Relaxed point defects in RbBaHf6N9 (P312)

Each is one defect in a periodic cell, named by the atoms that it adds and removes. Nearby atoms may have rearranged, and its site needn't be the most stable one. Unless it was free, the lattice is the bulk crystal's, which may come from another functional.

One interstitial He atom (Ba3HeHf18N27Rb3), relaxed in r2SCAN with the lattice free:
52
Lattice="8.451 4.8792 0 -8.451 4.8792 0 5.634 0 9.2072" pbc="T T T"
Ba -2.791 1.647 0.019
Ba 2.867 1.649 0.019
Rb -5.606 3.275 0.019
Rb 0.038 3.255 0.019
He -8.412 4.894 0.019
Ba 0.039 6.506 0.019
Rb -2.767 8.152 0.019
N -0.931 1.651 2.244
N -3.713 3.236 2.238
N 1.922 3.236 2.239
N -6.51 4.915 2.244
N -0.875 4.914 2.238
N 4.758 4.915 2.239
N -3.747 6.532 2.238
N 1.886 6.531 2.239
N -0.895 8.115 2.244
Hf 0.971 1.635 3.206
Hf -1.841 3.276 3.201
Hf 3.794 3.277 3.202
Hf -4.648 4.89 3.201
Hf 0.987 4.89 3.202
Hf 6.62 4.891 3.206
Hf -1.846 6.515 3.201
Hf 3.786 6.514 3.202
Hf 0.976 8.155 3.206
N 2.855 1.642 4.622
N 0.039 3.268 4.622
N 5.672 3.268 4.622
N -2.778 4.894 4.621
N 2.856 4.894 4.622
N 8.49 4.894 4.624
N 0.039 6.52 4.622
N 5.672 6.52 4.622
N 2.856 8.145 4.622
Hf 4.74 1.635 6.039
Hf 1.918 3.277 6.043
Hf 7.552 3.276 6.044
Hf -0.909 4.891 6.039
Hf 4.724 4.89 6.043
Hf 10.359 4.89 6.044
Hf 1.925 6.514 6.043
Hf 7.557 6.515 6.044
Hf 4.735 8.155 6.039
N 6.642 1.652 7.001
N 3.789 3.236 7.006
N 9.424 3.236 7.007
N 0.953 4.915 7.006
N 6.587 4.914 7.007
N 12.221 4.914 7.001
N 3.825 6.531 7.006
N 9.458 6.532 7.007
N 6.606 8.115 7.001
